Relaxed structures: Pmmn CuTe(001) on P21 Te2O5(10-1)

6 cells of CuTe(001) on 2 of Te2O5(10-1), with [010] along [101]; the film is strained by +4.3% and −2.3% in the plane and −1.4% along its normal. The learned potential PET-MAD placed the film on the substrate, for up to three pairs of terminations. DFT then relaxed up to 6 Å on each side of the interface, with the rest of the substrate held and the rest of the film rigid, and the same atoms of each slab alone.

The interface (24 Cu, 80 O and 56 Te atoms), relaxed in r2SCAN+rVV10:
160
Lattice="0 8.3112 0 -9.3615 0 0 0 0 46.08" pbc="T T F"
O -5.601 1.357 6.916
O -0.921 1.357 6.916
O -6.053 6.88 7.428
O -1.373 6.88 7.428
Te -4.783 5.398 8.025
Te -0.102 5.398 8.025
Te -5.196 0.156 8.17
Te -0.515 0.156 8.17
O -8.536 7.078 8.47
O -3.856 7.078 8.47
O -7.769 4.603 8.674
O -3.088 4.603 8.674
O -8.544 1.357 8.997
O -3.863 1.357 8.997
O -6.208 0.047 9.776
O -1.527 0.047 9.776
O -5.422 5.278 9.873
O -0.742 5.278 9.873
O -6.5 2.749 9.968
O -1.819 2.749 9.968
Te -7.087 4.508 10.529
Te -2.406 4.508 10.529
Te -7.51 1.221 10.609
Te -2.829 1.221 10.609
O -8.379 8.001 11.252
O -3.698 8.001 11.252
O -8.619 2.595 11.468
O -3.938 2.595 11.468
O -6.311 1.174 12.161
O -1.63 1.174 12.161
O -6.001 4.062 12.313
O -1.32 4.062 12.313
Te -5.186 2.538 13.033
Te -0.505 2.538 13.033
Te -9.352 7.54 13.003
Te -4.672 7.54 13.003
O -8.923 0.985 13.63
O -4.242 0.985 13.63
O -7.709 6.898 13.625
O -3.029 6.898 13.625
O -8.651 3.644 14
O -3.97 3.644 14
O -6.311 2.309 14.578
O -1.63 2.309 14.578
O -6.583 4.969 14.948
O -1.902 4.969 14.948
O -5.369 7.367 14.953
O -0.688 7.367 14.953
Te -7.526 3.416 15.545
Te -2.845 3.416 15.545
Te -7.012 6.725 15.575
Te -2.331 6.725 15.575
O -8.377 1.897 16.196
O -3.696 1.897 16.196
O -8.637 4.744 16.444
O -3.957 4.744 16.444
O -6.297 3.344 17.063
O -1.616 3.344 17.063
O -6.036 6.191 17.311
O -1.356 6.191 17.311
Te -9.352 1.363 17.932
Te -4.672 1.363 17.932
Te -5.186 4.672 17.961
Te -0.505 4.672 17.961
O -7.709 0.721 18.553
O -3.029 0.721 18.553
O -8.923 3.119 18.559
O -4.242 3.119 18.559
O -8.651 5.778 18.929
O -3.97 5.778 18.929
O -6.311 4.443 19.507
O -1.63 4.443 19.507
O -5.369 1.189 19.882
O -0.688 1.189 19.882
O -6.583 7.102 19.876
O -1.902 7.102 19.876
Te -7.012 0.547 20.503
Te -2.331 0.547 20.503
Te -7.526 5.549 20.474
Te -2.845 5.549 20.474
O -8.363 4.026 21.174
O -3.656 4.078 21.255
O -8.671 6.894 21.293
O -3.937 6.926 21.38
O -6.289 5.541 22.047
O -1.578 5.498 22.012
O -6.016 0.113 22.249
O -1.37 0.062 22.225
Te -0.48 6.864 22.849
Te -0.082 3.618 22.906
Te -5.158 6.907 22.901
Te -4.69 3.617 23.173
O -7.803 2.829 23.541
O -8.821 5.335 23.477
O -4.188 5.415 23.614
O -8.512 8.046 23.577
O -3.918 8.067 23.831
O -3.069 3.015 23.973
O -1.461 6.694 24.447
O -6.229 6.809 24.509
O -1.797 0.964 24.929
O -0.648 3.541 24.884
O -5.612 3.633 24.885
O -6.255 1.123 25.078
Te -7.58 8.015 25.212
Te -7.297 2.767 25.424
Te -2.826 7.79 25.394
Te -2.208 2.84 25.733
O -8.598 1.238 25.769
O -3.098 4.669 26.282
O -8.109 6.845 26.457
O -3.847 0.999 26.561
Te -3.48 4.885 28.221
Te -0.165 4.895 28.372
Te -0.578 0.697 28.462
Te -3.911 0.768 28.533
Te -6.52 4.923 28.504
Te -6.823 0.762 28.624
Cu -2.569 7.057 29.327
Cu -2.71 2.787 29.476
Cu -0.235 2.818 29.983
Cu -0.19 6.951 30.016
Cu -6.908 2.861 30.154
Cu -6.896 6.972 30.158
Cu -1.756 4.893 30.562
Cu -1.735 0.787 30.817
Cu -8.491 4.877 30.85
Cu -8.511 0.741 30.906
Cu -5.882 4.912 31.024
Cu -5.958 0.768 31.134
Te -2.398 6.932 32.011
Te -2.398 2.896 32.105
Te -8.515 2.828 32.404
Te -5.328 2.857 32.394
Te -8.489 6.943 32.402
Te -5.312 6.978 32.37
Te -6.917 0.753 35.465
Te -3.797 0.753 35.465
Te -0.676 0.753 35.465
Te -6.917 4.909 35.465
Te -3.797 4.909 35.465
Te -0.676 4.909 35.465
Cu -6.904 2.833 37.047
Cu -3.784 2.833 37.047
Cu -0.663 2.833 37.047
Cu -6.904 6.988 37.047
Cu -3.784 6.988 37.047
Cu -0.663 6.988 37.047
Cu -8.472 0.745 37.664
Cu -5.351 0.745 37.664
Cu -2.231 0.745 37.664
Cu -8.472 4.901 37.664
Cu -5.351 4.901 37.664
Cu -2.231 4.901 37.664
Te -8.476 2.823 39.256
Te -5.355 2.823 39.256
Te -2.235 2.823 39.256
Te -8.476 6.979 39.256
Te -5.355 6.979 39.256
Te -2.235 6.979 39.256

The strained slab of Pmmn CuTe(001) alone (24 Cu and 24 Te atoms), relaxed in r2SCAN+rVV10:
48
Lattice="0 8.3112 0 -9.3615 0 0 0 0 24" pbc="T T F"
Te -6.956 0.775 6.696
Te -3.836 0.775 6.696
Te -0.715 0.775 6.696
Te -6.956 4.931 6.696
Te -3.836 4.931 6.696
Te -0.715 4.931 6.696
Cu -6.957 2.852 8.291
Cu -3.836 2.852 8.291
Cu -0.716 2.852 8.291
Cu -6.957 7.008 8.291
Cu -3.836 7.008 8.291
Cu -0.716 7.008 8.291
Cu -8.517 0.775 8.908
Cu -5.397 0.775 8.908
Cu -2.276 0.775 8.908
Cu -8.517 4.93 8.908
Cu -5.397 4.93 8.908
Cu -2.276 4.93 8.908
Te -8.518 2.854 10.489
Te -5.398 2.854 10.489
Te -2.277 2.854 10.489
Te -8.518 7.01 10.489
Te -5.398 7.01 10.489
Te -2.277 7.01 10.489
Te -6.952 0.782 13.514
Te -3.832 0.782 13.514
Te -0.711 0.782 13.514
Te -6.952 4.938 13.514
Te -3.832 4.938 13.514
Te -0.711 4.938 13.514
Cu -6.94 2.862 15.096
Cu -3.819 2.862 15.096
Cu -0.699 2.862 15.096
Cu -6.94 7.017 15.096
Cu -3.819 7.017 15.096
Cu -0.699 7.017 15.096
Cu -8.507 0.775 15.713
Cu -5.387 0.775 15.713
Cu -2.266 0.775 15.713
Cu -8.507 4.93 15.713
Cu -5.387 4.93 15.713
Cu -2.266 4.93 15.713
Te -8.511 2.853 17.304
Te -5.391 2.853 17.304
Te -2.27 2.853 17.304
Te -8.511 7.008 17.304
Te -5.391 7.008 17.304
Te -2.27 7.008 17.304
